Relaxed structures: amorphous SiO2/HfO2 with an oxide layer of 75% Be and 25% Na

Each slab has the added oxide between SiO2 below and HfO2 above. Learned potentials melted, quenched and relaxed it. DFT then relaxed only its middle, for up to 12 steps.

A slab (Be6Hf24Na2O103Si24), relaxed in r2SCAN:
159
Lattice="10.5 0 0 0 10.5 0 0 0 28" pbc="T T F"
O 2.688 8.373 5.497
O 5.634 8.903 5.537
O 8.114 7.74 5.594
O 8.917 5.226 5.829
O 0.233 7.231 5.818
O 9.83 2.774 6.041
O 7.098 3.295 6.245
O 2.514 5.866 6.167
Si 4.132 8.754 6.199
O 1.936 1.716 6.317
Si 9.237 6.753 6.257
Si 1.753 7.309 6.344
Si 7.04 8.724 6.341
O 4.581 2.198 6.507
Si 8.638 3.799 6.542
O 4.945 4.82 6.487
O 7.721 10.191 6.56
O 3.812 10.216 6.807
O 10.269 0.332 6.913
Si 0.407 1.832 6.869
Si 5.612 3.394 6.911
Si 3.354 1.25 7.018
Si 3.883 5.871 7.062
O 4.424 7.41 7.087
Si 8.854 0.055 7.673
O 9.16 6.843 7.88
O 6.888 8.104 7.862
O 1.863 7.658 7.964
O 8.757 3.938 8.169
O 0.353 2.418 8.407
O 8.46 1.379 8.523
O 5.71 3.415 8.515
O 3.043 1.366 8.587
O 3.432 5.638 8.617
Si 8.254 7.881 8.734
O 9.001 9.326 8.717
Si 9.342 2.672 9
Si 2.546 6.866 9.242
Si 5.487 3.193 10.058
O 3.768 7.586 10.083
Si 3.097 1.629 10.182
O 7.757 7.531 10.233
O 3.901 3.041 10.419
O 1.416 6.721 10.41
O 6.243 1.851 10.511
O 9.596 2.799 10.594
O 1.639 1.771 10.844
O 6.212 4.42 10.788
O 4.038 0.465 10.851
O 6.576 9.89 10.852
Si 5.611 0.599 11.316
Si 7.008 8.43 11.402
Si 0.256 2.141 11.646
Si 4.176 7.233 11.621
Na 9.079 4.799 11.835
Si 1.351 7.435 11.924
O 0.744 8.928 11.911
O 5.588 7.891 11.957
O 4.38 5.668 12.088
O 10.155 0.753 12.234
Si 5.794 4.842 12.301
O 2.879 7.629 12.497
O 8.074 8.522 12.571
O 0.474 3.274 12.74
O 0.573 6.385 12.823
O 5.651 0.897 12.903
O 7.039 5.648 12.85
Na 2.351 4.552 12.971
O 5.288 3.53 13.12
Si 0.435 10.064 13.053
O 1.675 0.154 13.885
Si 5.353 2.116 13.955
O 8.801 4.086 14.132
Si 8.601 8.326 14.085
O 9.91 9.338 14.137
Be 7.9 5.47 14.15
Be 10.452 6.048 14.199
Be 10.346 3.466 14.279
O 8.996 6.732 14.316
O 3.951 1.891 14.711
O 6.697 2.23 14.912
O 0.742 4.85 14.878
O 0.173 2.089 15.146
Be 7.7 3.561 15.091
O 7.495 8.769 15.144
O 6.689 4.921 15.281
Hf 2.156 1.33 15.551
Be 5.223 5.575 15.62
Be 10.036 0.796 15.686
O 4.001 4.845 16.173
O 8.732 0.482 16.438
Hf 1.83 5.238 16.54
O 5.63 6.794 16.528
O 0.422 7.067 16.492
O 3.095 10.227 16.532
O 0.607 10.427 16.473
O 2.878 7.09 16.587
O 2.285 3.12 16.724
O 8.298 3.409 16.665
Hf 7.082 1.59 16.888
O 8.091 6.751 17.036
Hf 6.884 8.447 17.02
Hf 1.636 8.682 16.983
O 5.946 10.49 17.079
Hf 6.925 5 17.369
O 5.822 3.044 17.464
O 0.249 4.969 17.914
Hf 3.959 3.512 18.026
Hf 4.219 6.818 18.132
Hf 9.714 6.824 18.139
Hf 4.237 10.257 18.19
Hf 9.712 10.485 18.229
Hf 9.664 3.296 18.26
O 5.376 8.478 18.41
O 0.236 8.676 18.442
O 0.228 1.686 18.453
O 8.2 8.853 18.526
O 3.488 1.605 18.62
O 2.818 5.201 18.594
O 5.403 5.227 18.605
O 2.882 8.677 18.645
O 8.127 1.619 18.677
O 8.354 5.022 18.767
O 4.119 3.404 20.314
O 9.37 3.396 20.317
O 4.125 6.896 20.314
O 9.374 6.899 20.314
O 4.124 10.394 20.317
O 9.373 10.396 20.316
O 1.594 3.397 20.512
O 6.844 3.397 20.511
O 1.6 6.899 20.506
O 6.849 6.899 20.513
O 1.597 10.398 20.512
O 6.848 10.396 20.508
Hf 2.71 1.648 20.801
Hf 7.962 1.647 20.8
Hf 2.713 5.148 20.798
Hf 7.961 5.147 20.8
Hf 2.717 8.648 20.8
Hf 7.966 8.648 20.801
Hf 0.124 3.396 21.9
Hf 5.374 3.397 21.898
Hf 0.131 6.897 21.895
Hf 5.378 6.897 21.9
Hf 0.128 10.395 21.9
Hf 5.381 10.396 21.898
O 1.274 1.646 22.327
O 6.524 1.646 22.323
O 9.333 1.648 22.273
O 4.084 1.653 22.269
O 1.275 5.148 22.321
O 6.523 5.146 22.324
O 4.081 5.15 22.275
O 9.334 5.15 22.271
O 1.281 8.646 22.323
O 4.09 8.646 22.274
O 6.53 8.649 22.325
O 9.34 8.649 22.274

A slab (Be6Hf24Na2O103Si24), relaxed in r2SCAN:
159
Lattice="10.5 0 0 0 10.5 0 0 0 28" pbc="T T F"
O 8.064 9.692 5.328
O 6.904 7.275 5.569
O 8.141 2.042 5.769
O 1.685 6.778 5.839
O 9.667 7.594 5.843
O 1.143 9.414 5.833
O 4.306 6.373 5.965
Si 8.178 8.204 6.033
O 1.596 1.596 6.147
O 2.412 4.269 6.207
Si 8.206 0.493 6.323
Si 0.683 7.931 6.367
O 10.346 3.455 6.521
Si 2.838 5.842 6.492
Si 5.647 7.048 6.621
Si 0.858 0.258 6.715
O 9.749 0.4 6.837
Si 1.409 3.101 6.78
Si 8.802 3.103 6.846
O 8.108 4.556 7.021
O 6.993 0.261 7.417
O 5.395 8.51 7.351
O 7.948 8.412 7.654
O 6.148 6.028 7.769
O 0.767 7.976 7.997
O 2.857 6.079 8.086
Si 6.639 9.309 8.086
O 8.52 2.298 8.242
O 1.36 10.481 8.238
Si 7.375 5.182 8.338
O 1.627 2.932 8.367
Si 0.899 9.18 9.088
O 6.852 3.969 9.272
O 6.072 1.633 9.4
Si 7.435 2.487 9.442
O 8.358 5.904 9.471
Si 2.745 6.591 9.643
O 6.204 9.319 9.589
Si 2.311 3.436 9.786
O 3.732 2.659 9.949
O 1.997 8.08 9.929
O 10.107 9.513 10.005
O 2.188 5.054 10.14
O 4.207 6.768 10.314
Na 9.913 3.82 10.399
Si 5.03 1.951 10.609
O 1.31 2.74 10.836
O 8.114 2.426 10.883
Si 8.123 6.234 11.104
Si 6.14 9.75 11.144
O 5.06 0.479 11.348
O 6.536 6.21 11.407
O 8.821 7.658 11.361
Si 9.173 9.242 11.364
O 7.724 10.024 11.44
Si 5.106 6.966 11.666
O 5.602 2.96 11.764
O 5.484 8.522 11.937
O 8.871 5.093 12.02
Be 7.19 2.811 12.066
Si 1.517 2.62 12.462
O 10.047 9.717 12.592
O 1.34 1.081 12.815
O 2.971 3.165 12.894
O 4.286 6.383 12.903
O 0.202 3.477 12.971
Be 4.523 3.096 13.12
O 7.916 3.087 13.397
Si 9.222 4.115 13.364
Si 0.42 0.057 13.694
O 1.714 6.771 13.733
O 5.418 2.564 14.225
Si 3.252 6.651 14.169
Be 0.851 7.948 14.224
O 1.535 9.473 14.236
O 6.618 0.474 14.332
Be 5.145 1.051 14.33
O 10.028 0.898 14.706
Be 7.027 2.382 14.689
O 9.419 4.769 14.775
O 9.991 8.04 14.847
O 3.614 8.121 14.848
Be 3.017 9.618 14.752
O 3.887 0.418 14.92
Na 1.578 4.191 14.922
O 3.503 5.395 15.168
O 6.244 8.321 15.216
Si 6.775 9.792 15.424
O 7.788 2.426 16.095
O 8.172 9.861 16.281
O 2.812 2.847 16.54
Hf 9.475 1.192 16.66
O 0.044 2.963 16.677
O 0.404 6.286 16.69
O 5.609 6.26 16.732
O 8.342 6.476 16.712
Hf 4.669 8.139 16.683
Hf 9.64 8.086 16.718
O 5.739 10.203 16.706
Hf 9.491 4.795 16.81
O 0.155 9.961 16.839
O 5.283 2.946 16.857
Hf 4.064 1.213 17.008
Hf 4.206 4.72 17.015
O 3.167 9.652 17.117
O 3.248 6.891 17.45
Hf 6.812 2.806 18.134
Hf 1.52 2.907 18.163
O 8 4.47 18.154
Hf 6.96 6.376 18.198
O 8.094 1.143 18.299
Hf 1.595 6.297 18.291
Hf 7.038 9.911 18.342
Hf 1.526 10.033 18.253
O 2.746 4.575 18.402
O 8.161 8.264 18.402
O 2.728 1.235 18.491
O 0.235 1.214 18.626
O 0.585 8.141 18.611
O 5.583 8.221 18.593
O 5.481 1.151 18.703
O 0.214 4.654 18.665
O 5.535 4.693 18.716
O 1.433 2.921 20.341
O 6.689 2.918 20.349
O 1.438 6.417 20.341
O 6.689 6.411 20.346
O 1.433 9.914 20.34
O 6.683 9.92 20.348
O 4.159 2.917 20.534
O 9.409 2.921 20.545
O 4.161 6.417 20.542
O 9.41 6.421 20.538
O 4.157 9.92 20.543
O 9.403 9.917 20.532
Hf 0.019 1.167 20.821
Hf 5.274 1.169 20.832
Hf 0.024 4.671 20.826
Hf 5.276 4.666 20.829
Hf 0.023 8.171 20.822
Hf 5.271 8.168 20.829
Hf 2.686 2.917 21.925
Hf 7.937 2.918 21.936
Hf 2.685 6.416 21.928
Hf 7.939 6.417 21.93
Hf 2.683 9.917 21.927
Hf 7.937 9.917 21.929
O 1.386 1.167 22.293
O 6.639 1.171 22.308
O 9.081 1.163 22.349
O 1.388 4.673 22.303
O 3.83 4.663 22.348
O 6.64 4.667 22.307
O 1.39 8.169 22.297
O 6.642 8.167 22.299
O 3.828 1.172 22.353
O 9.083 4.673 22.354
O 3.831 8.167 22.353
O 9.084 8.17 22.35

A slab (Be6Hf24Na2O103Si24), relaxed in r2SCAN:
159
Lattice="10.5 0 0 0 10.5 0 0 0 28" pbc="T T F"
O 3.106 8.949 5.266
O 0.48 10.253 5.295
O 5.95 8.423 5.417
O 4.925 0.256 5.746
Si 4.584 9.181 5.944
O 8.492 9.428 5.853
O 8.967 1.576 5.995
Si 1.683 9.349 5.989
O 7.892 6.78 6.092
Si 9.61 0.079 6.173
Si 7.364 8.308 6.261
O 0.907 7.991 6.382
O 6.48 2.259 6.509
O 8.209 4.13 6.685
O 10.202 5.732 6.804
Si 8.014 2.541 6.917
Si 5.309 1.259 6.95
Si 8.597 5.654 7.036
O 3.987 2.076 7.319
O 2.145 10.183 7.301
Si 0.682 6.831 7.46
O 4.511 8.769 7.538
O 10.131 0.107 7.731
O 2.105 6.207 7.832
O 7.072 8.589 7.844
O 5.833 0.377 8.213
Si 1.116 0.447 8.294
O 1.533 2.036 8.279
O 8.243 2.182 8.489
Si 3.064 2.583 8.517
Si 5.747 9.278 8.483
O 3.358 4.165 8.585
O 8.265 6.064 8.586
O 0.012 7.313 8.865
Si 2.675 5.5 9.152
Si 9.183 6.784 9.679
O 1.132 0.025 9.842
O 8.467 8.199 9.938
O 3.552 2.096 9.992
O 3.792 6.44 9.951
O 5.703 9.069 10.047
Si 8.166 1.916 10.096
O 1.491 5.275 10.273
O 8.635 0.358 10.489
O 2.46 8.531 10.619
O 6.637 1.944 10.687
O 9.051 3.041 10.789
O 9.197 5.857 11.018
Si 8.767 9.343 11.001
Si 1.315 9.582 11.121
Si 3.504 7.449 11.204
Si 3.296 2.614 11.522
Be 9.143 4.348 11.476
O 10.285 9.019 11.539
Si 5.936 9.132 11.636
O 3.261 4.235 11.745
Si 1.996 5.202 11.832
O 1.902 2.093 12.042
O 4.827 7.982 12.041
O 7.526 8.882 12.062
Si 6.053 1.626 12.179
O 5.647 0.039 12.308
O 2.598 6.648 12.326
O 4.606 2.285 12.398
O 1.828 10.056 12.549
O 0.796 4.919 12.85
Na 7.897 6.643 12.856
Be 1.739 0.992 13.037
O 8.885 4.191 13.179
O 7.071 2.142 13.29
Na 1.126 8.088 13.628
Be 7.729 3.324 13.883
Si 10.189 4.775 14.015
O 1.595 1.297 14.505
O 9.698 6.253 14.574
O 6.259 6.439 14.617
O 7.187 4.008 15.237
O 0.24 3.951 15.27
O 0.024 8.976 15.316
Si 5.941 5.075 15.413
Be 6.422 7.725 15.418
Be 9.088 8.593 15.403
O 7.573 8.737 15.362
O 4.457 4.476 15.48
Si 2.32 1.03 15.833
O 3.625 0.089 15.962
Be 9.345 6.295 16.035
O 2.416 2.466 16.762
O 5.66 7.907 16.832
O 9.178 7.6 16.891
O 1.423 0.307 17.025
O 9.235 5.168 17.096
O 6.195 5.375 17.051
O 2.299 8.114 17.15
O 9.212 2.594 17.175
O 5.728 2.797 17.3
Hf 0.433 3.828 17.27
Hf 3.908 3.818 17.325
O 2.167 5.076 17.297
Hf 0.425 9.043 17.252
Hf 4.086 9.171 17.339
O 9.134 10.218 17.3
O 5.843 10.395 17.346
Hf 7.549 3.711 17.492
Hf 7.422 9.159 17.506
Hf 2.248 6.572 18.649
Hf 9.267 1.174 18.702
Hf 5.704 1.327 18.738
Hf 5.737 6.49 18.698
Hf 2.153 1.22 18.771
O 0.565 2.411 18.807
Hf 9.241 6.429 18.761
O 0.435 7.579 18.792
O 3.86 2.351 18.894
O 4.066 7.601 18.857
O 7.452 7.621 18.858
O 7.504 2.313 18.986
O 4.13 5.065 19.006
O 3.823 10.287 19.034
O 0.343 5.054 19.114
O 7.529 5.028 19.152
O 0.472 10.313 19.201
O 7.499 10.336 19.222
O 2.216 0.952 20.806
O 5.717 0.951 20.81
O 9.217 0.953 20.809
O 2.218 6.204 20.815
O 5.717 6.199 20.813
O 9.221 6.204 20.812
O 2.221 3.676 21.005
O 5.719 3.673 21.006
O 9.22 3.676 21.01
O 2.22 8.925 21.008
O 5.721 8.923 21.004
O 9.219 8.925 21.006
Hf 0.47 4.791 21.297
Hf 3.97 4.79 21.295
Hf 7.47 4.788 21.294
Hf 0.469 10.039 21.291
Hf 3.971 10.037 21.29
Hf 7.471 10.039 21.293
Hf 2.22 2.201 22.392
Hf 5.719 2.201 22.396
Hf 9.22 2.201 22.395
Hf 2.219 7.454 22.4
Hf 5.719 7.452 22.396
Hf 9.219 7.453 22.397
O 0.469 0.906 22.763
O 3.969 0.905 22.761
O 7.47 0.905 22.767
O 0.472 3.346 22.82
O 3.969 3.347 22.82
O 7.468 3.347 22.822
O 0.468 6.158 22.771
O 3.971 6.156 22.768
O 7.47 6.156 22.766
O 0.469 8.6 22.819
O 3.971 8.598 22.82
O 7.468 8.598 22.821

A slab (Be6Hf24Na2O103Si24), relaxed in r2SCAN:
159
Lattice="10.5 0 0 0 10.5 0 0 0 28" pbc="T T F"
O 5.563 3.87 5.357
O 8.309 4.967 5.371
O 2.836 3.386 5.591
O 0.028 6.51 5.63
O 0.514 9.245 5.746
O 0.252 3.848 5.854
O 1.137 1.319 6.048
Si 7.028 4.199 6.059
Si 9.777 5.136 6.093
Si 4.324 3.213 6.233
O 6.629 0.207 6.251
O 9.182 0.542 6.27
O 7.637 2.713 6.267
Si 1.472 2.885 6.327
O 4.456 1.588 6.362
O 4.326 9.26 6.41
Si 0.607 7.782 6.46
Si 0.201 0.11 6.581
Si 5.103 0.162 6.803
Si 7.81 1.194 6.766
O 2.194 7.564 6.779
Si 3.623 8.075 7.349
O 6.644 5.121 7.354
O 4.559 6.758 7.563
O 4.365 4.037 7.655
O 9.522 5.233 7.68
O 10.154 7.907 7.784
O 1.792 2.909 7.919
Si 5.218 5.362 8.122
O 0.399 10.289 8.203
O 5.194 0.178 8.411
O 7.838 1.337 8.368
O 3.38 8.829 8.775
Si 10.381 8.952 9.016
Si 9.539 4.824 9.242
O 5.918 2.761 9.548
Si 1.589 3.17 9.512
O 8.529 3.553 9.518
Si 4.7 9.589 9.491
Si 7.481 2.333 9.567
O 0.593 4.466 9.635
O 5.125 5.209 9.727
O 8.996 9.491 9.737
O 5.811 8.454 9.899
O 3.131 3.428 10.013
O 9.023 6.068 10.053
Si 4.72 3.672 10.188
O 0.717 8.375 10.296
O 0.927 2.029 10.423
O 7.761 1.328 10.81
O 4.615 10.491 10.866
Si 8.507 10.403 10.995
Be 8.528 6.57 11.337
Si 6.427 8.225 11.407
Be 10.349 1.993 11.482
O 7.077 6.832 11.729
O 9.821 0.414 11.849
O 4.926 3.443 11.769
Si 0.624 7.782 11.802
O 7.451 9.457 11.787
O 1.821 6.805 12.187
O 9.757 3.157 12.27
O 9.698 7.091 12.28
O 5.106 8.489 12.406
Si 4.591 10.034 12.422
O 3.055 10.333 12.772
Be 1.791 5.487 12.935
Be 0.332 10.433 12.893
O 0.772 8.952 12.991
Si 4.201 3.727 13.161
O 3.151 4.912 13.237
Si 9.795 3.963 13.612
Na 4.003 6.976 13.642
O 0.998 1.019 13.739
O 3.379 2.395 13.673
O 0.449 5.138 13.655
Be 9.794 6.389 13.741
O 5.378 0.158 13.759
Si 2.571 0.984 13.809
O 8.584 5.146 13.907
O 5.495 4.149 14.068
Be 1.112 8.082 14.314
O 9.734 3.005 14.91
O 10.194 7.525 14.859
Hf 6.851 5.133 15.011
O 2.377 7.709 15.083
O 6.511 6.983 15.243
Si 4.819 0.378 15.27
O 3.181 0.452 15.251
O 5.275 1.771 15.941
Na 3.127 2.85 16.35
O 5.178 9.765 16.441
O 7.946 4.242 16.648
O 5.314 4.499 16.676
Hf 9.889 8.184 16.72
O 8.142 9.391 16.693
Hf 9.809 2.988 16.84
O 1.129 3.817 16.808
O 1.118 9.392 16.789
O 8.108 1.715 17.004
Hf 2.583 7.84 17.031
Hf 6.492 7.967 17.02
O 4.567 7.275 17.058
Hf 6.417 2.759 17.223
O 8.435 6.905 17.263
O 0.717 6.811 17.429
O 10.324 1.37 17.986
O 3.012 1.153 18.062
Hf 1.3 0.127 18.338
Hf 8.175 0.107 18.271
Hf 1.35 5.04 18.328
Hf 4.649 5.504 18.307
Hf 4.633 0.063 18.362
Hf 8.014 5.362 18.423
O 2.847 6.396 18.459
O 6.202 1.294 18.576
O 6.391 6.562 18.59
O 9.826 4.254 18.693
O 3 9.178 18.736
O 3.075 3.996 18.817
O 6.478 9.272 18.757
O 9.859 9.33 18.765
O 6.494 3.996 18.881
O 1.19 10.42 20.445
O 4.695 10.417 20.444
O 8.193 10.421 20.445
O 1.199 5.17 20.458
O 4.698 5.169 20.458
O 8.2 5.174 20.464
O 1.194 2.643 20.65
O 4.697 2.642 20.647
O 1.198 7.89 20.642
O 4.697 7.888 20.643
O 8.196 2.646 20.653
O 8.197 7.893 20.651
Hf 2.946 3.758 20.939
Hf 6.446 3.76 20.944
Hf 9.947 3.761 20.946
Hf 2.947 9.007 20.925
Hf 6.446 9.006 20.929
Hf 9.948 9.008 20.927
Hf 1.193 1.168 22.033
Hf 4.694 1.168 22.032
Hf 8.193 1.168 22.034
Hf 1.2 6.424 22.04
Hf 4.697 6.422 22.041
Hf 8.199 6.425 22.047
O 2.95 5.127 22.413
O 6.447 5.127 22.419
O 9.954 5.128 22.422
O 2.945 10.375 22.396
O 6.443 10.374 22.401
O 9.942 10.373 22.402
O 2.944 2.316 22.462
O 6.443 2.315 22.466
O 9.944 2.315 22.467
O 2.948 7.572 22.461
O 6.446 7.57 22.462
O 9.951 7.571 22.46

A slab (Be6Hf24Na2O103Si24), relaxed in r2SCAN:
159
Lattice="10.5 0 0 0 10.5 0 0 0 28" pbc="T T F"
O 8.124 0.929 5.456
O 7.974 6.078 5.6
O 0.269 1.223 5.728
O 9.106 3.44 5.657
O 7.489 8.835 5.673
O 5.513 0.102 5.769
Si 9.298 1.867 6.094
Si 7.098 10.354 6.118
O 2.879 0.58 6.268
O 4.642 2.486 6.361
Si 8.251 4.642 6.379
O 5.643 7.14 6.393
Si 7.268 7.373 6.354
O 1.047 9.253 6.533
Si 1.318 0.357 6.649
O 6.774 4.021 6.578
O 4.247 4.987 6.615
Si 4.408 0.924 6.653
O 2.831 7.26 6.712
Si 5.257 3.793 7.047
Si 4.265 6.544 7.035
Si 1.547 7.996 7.439
O 7.22 0.104 7.73
O 9.171 1.807 7.714
O 0.276 7.023 7.722
O 9.016 5.047 7.768
O 8.074 7.434 7.787
O 4.71 0.629 8.243
O 1.049 0.831 8.185
Si 9.333 6.546 8.342
O 5.75 8.758 8.546
O 5.366 3.629 8.66
O 4.401 6.579 8.658
O 2.059 8.61 8.847
Si 6.03 10.327 8.783
Si 10.263 1.562 8.867
O 2.837 3.448 9.22
O 0.251 2.945 9.478
Si 5.137 7.673 9.561
Si 4.341 3.403 9.866
O 9.375 0.783 10.004
O 9.158 6.491 10.033
Si 1.495 3.711 10.143
O 6.691 0.089 10.218
O 1.106 5.256 10.172
O 6.472 7.217 10.307
Si 2.712 9.15 10.259
O 3.195 0.152 10.481
O 4.038 8.229 10.584
O 4.891 2.154 10.74
O 4.484 4.643 10.944
Si 7.712 6.472 10.946
Si 8.141 0.348 10.982
Be 0.216 6.041 11.018
O 7.112 5.002 11.229
Be 4.138 0.913 11.37
O 1.578 8.913 11.388
O 1.739 3.025 11.623
O 8.616 9.588 11.81
O 7.6 1.534 12.012
Si 5.682 4.765 11.992
Be 5.926 1.89 12.121
O 8.009 7.093 12.372
O 0.64 0.677 12.47
O 0.232 6.333 12.47
Si 0.798 2.277 12.739
O 9.826 2.916 12.732
O 4.866 0.929 12.775
O 6.099 3.392 12.783
Be 8.553 8.505 12.823
Si 1.486 9.817 12.763
Be 8.511 2.267 13.046
O 5.19 5.827 13.16
O 2.753 7.004 13.207
Si 1.126 7.138 13.525
O 2.791 10.185 13.574
O 0.679 8.71 13.666
Be 3.942 0.594 13.975
Si 4.076 6.737 14.08
O 1.432 2.509 14.219
Na 10.017 4.734 14.231
O 7.557 5.007 14.257
O 8.321 8.376 14.327
Si 6.735 3.618 14.36
Hf 7.049 6.959 14.409
O 5.195 7.901 14.427
O 7.929 2.49 14.532
O 0.884 6.541 15.01
O 5.356 3.341 15.079
O 3.791 1.208 15.489
O 3.672 6.367 15.613
Na 8.465 10.028 15.583
Hf 2.134 2.094 16.006
O 10.194 3.931 16.404
O 6.675 6.569 16.355
Hf 1.528 7.671 16.541
O 6.388 9.219 16.49
O 3.208 8.826 16.59
O 10.464 8.801 16.599
O 3.283 3.505 16.733
Hf 5.015 7.769 16.716
O 9.735 1.007 16.803
Hf 8.673 2.654 16.753
O 6.973 3.891 16.832
Hf 5.267 2.544 16.913
O 7.021 1.379 17.069
O 1.742 0.816 17.542
O 1.544 6.142 17.803
O 4.771 0.934 18.127
Hf 6.796 5.38 18.092
O 4.832 6.257 18.119
Hf 10.372 10.093 18.061
Hf 6.611 10.225 18.126
Hf 3.221 4.888 18.187
Hf 10.304 4.899 18.167
O 8.66 6.034 18.223
Hf 3.249 10.133 18.178
O 8.843 3.379 18.63
O 5.043 3.737 18.598
O 1.569 8.91 18.649
O 4.995 8.881 18.61
O 8.497 9.461 18.557
O 1.544 3.755 18.707
O 3.299 4.859 20.277
O 6.798 4.86 20.279
O 10.302 4.851 20.279
O 3.299 10.108 20.272
O 6.799 10.108 20.274
O 10.299 10.101 20.275
O 3.3 2.333 20.473
O 6.803 2.334 20.467
O 10.301 2.325 20.47
O 3.3 7.581 20.474
O 6.798 7.582 20.472
O 10.299 7.574 20.46
Hf 1.549 3.446 20.762
Hf 8.553 3.448 20.761
Hf 5.051 3.45 20.757
Hf 1.548 8.695 20.753
Hf 5.049 8.698 20.759
Hf 8.55 8.697 20.755
Hf 3.298 0.86 21.858
Hf 6.8 0.864 21.856
Hf 10.299 0.857 21.86
Hf 3.299 6.11 21.863
Hf 6.799 6.113 21.863
Hf 10.3 6.112 21.858
O 1.552 4.817 22.233
O 5.048 4.819 22.231
O 8.55 4.819 22.232
O 1.548 10.065 22.226
O 5.046 10.07 22.229
O 8.548 10.067 22.227
O 1.547 2.007 22.29
O 5.052 2.01 22.282
O 8.55 2.009 22.287
O 1.544 7.259 22.285
O 5.05 7.261 22.291
O 8.553 7.262 22.283

A slab (Be6Hf24Na2O103Si24), relaxed in r2SCAN:
159
Lattice="10.5 0 0 0 10.5 0 0 0 28" pbc="T T F"
O 7.371 4.934 5.444
O 4.651 5.591 5.417
O 6.246 7.569 5.631
O 1.428 1.684 5.692
O 9.384 2.866 5.686
O 2.756 3.813 5.653
Si 6.162 5.963 5.934
O 9.777 0.232 5.956
O 4.251 1.66 6.118
Si 3.29 5.213 6.235
O 2.093 6.323 6.247
Si 10.389 1.69 6.26
Si 2.782 2.344 6.34
O 6.855 2.518 6.296
Si 8.045 3.649 6.273
O 6.211 10.37 6.257
O 8.3 8.687 6.404
O 0.492 8.458 6.595
Si 6.706 8.83 6.577
Si 5.757 1.38 6.732
Si 9.676 9.382 6.84
Si 1.117 7.121 7.286
O 6.214 5.723 7.539
O 8.59 4.231 7.713
O 3.717 4.89 7.765
O 10.267 6.33 7.772
O 10.495 1.789 7.892
O 2.528 2.356 7.959
O 6.161 8.542 8.074
O 5.701 1.542 8.344
O 9.468 9.701 8.411
Si 9.78 4.975 8.538
O 0.676 4.146 8.577
Si 5.046 5.304 8.571
O 2.06 7.514 8.557
Si 1.121 2.605 8.733
O 5.506 3.945 9.346
Si 6.283 2.552 9.485
O 1.549 9.908 9.482
Si 6.521 8.797 9.619
O 4.615 6.334 9.715
Si 10.394 9.704 9.711
O 7.769 2.494 9.855
O 7.528 7.589 9.929
Si 1.745 8.316 9.898
O 9.234 5.444 9.995
O 7.106 10.217 10.194
O 1.252 2.174 10.305
O 0.155 8.179 10.275
O 5.053 8.786 10.307
O 9.968 0.305 10.78
Si 4.346 7.447 10.836
Si 8.251 6.474 10.872
O 2.768 7.816 11.03
O 5.633 1.755 11.292
Si 0.649 1.209 11.47
Na 8.572 3.664 11.48
O 7.178 5.497 11.534
Si 6.69 0.428 11.595
O 8.992 7.287 12.021
O 4.988 7.039 12.249
O 5.118 4.241 12.344
O 7.823 1.252 12.403
O 1.522 0.265 12.461
O 10.237 2.153 12.481
Be 5.94 5.544 12.487
Si 5.063 2.717 12.634
O 6.133 9.838 12.626
O 3.576 2.186 12.988
Si 9.11 1.313 13.332
Be 8.846 6.954 13.443
Hf 6.115 8.123 13.692
O 9.638 10.354 13.823
O 9.389 5.653 14.028
O 6.289 6.074 14.024
O 5.754 2.356 14.155
Na 1.384 4.917 14.251
O 8.082 8.075 14.318
Hf 1.244 10.37 14.42
O 8.796 2.216 14.645
O 1.422 1.846 14.817
Hf 3.618 1.932 14.935
O 5.276 8.784 15.234
O 3.086 10.464 15.204
Be 6.303 5.415 15.335
O 0.676 8.409 15.312
Si 9.076 5.166 15.506
Hf 9.046 9.228 15.622
O 3.132 3.657 15.769
O 7.577 4.467 15.79
Hf 7.05 2.105 15.857
O 10.3 4.211 15.935
O 7.69 0.142 16.124
O 10.428 0.203 16.186
Hf 10.472 2.25 16.225
O 1.777 6.049 16.259
O 5.079 1.205 16.408
O 8.983 6.464 16.496
Si 1.521 7.622 16.513
O 5.518 5.568 16.656
O 2.931 8.312 16.842
Hf 4.348 9.656 16.783
O 8.727 2.166 17.257
Hf 2.386 4.342 17.427
Be 6.679 4.662 17.407
O 6.357 3.139 17.497
O 8.809 8.87 17.683
O 1.202 2.679 17.805
O 5.493 8.449 17.931
O 0.718 7.746 17.963
Hf 8.633 0.407 18.172
Hf 5.105 6.662 18.279
Hf 9.217 6.997 18.335
Hf 4.999 1.905 18.431
O 3.726 3.384 18.513
O 3.706 0.334 18.582
O 7.011 5.72 18.677
O 3.11 5.981 18.681
O 6.8 0.548 18.85
O 0.042 0.561 18.896
Be 1.168 1.62 18.937
O 0.161 5.629 18.871
Be 1.493 6.668 18.911
O 8.696 1.624 20.449
O 1.692 1.623 20.457
O 5.187 1.621 20.451
O 1.693 6.871 20.454
O 5.19 6.872 20.454
O 8.693 6.875 20.451
O 1.691 4.349 20.647
O 5.188 4.35 20.643
O 8.689 4.352 20.644
O 1.693 9.598 20.645
O 5.189 9.6 20.649
O 8.692 9.604 20.645
Hf 3.44 0.218 20.943
Hf 6.94 0.217 20.936
Hf 10.444 0.22 20.938
Hf 3.439 5.47 20.939
Hf 6.939 5.469 20.937
Hf 10.44 5.469 20.937
Hf 1.69 2.885 22.039
Hf 5.188 2.884 22.032
Hf 8.69 2.883 22.032
Hf 1.69 8.134 22.037
Hf 5.19 8.133 22.038
Hf 8.691 8.136 22.034
O 3.441 1.595 22.411
O 6.941 1.594 22.402
O 10.44 1.595 22.409
O 3.44 6.844 22.409
O 6.942 6.845 22.406
O 10.441 6.846 22.405
O 3.44 4.037 22.465
O 6.937 4.034 22.459
O 10.438 4.035 22.463
O 3.439 9.285 22.469
O 6.941 9.285 22.462
O 10.441 9.287 22.463
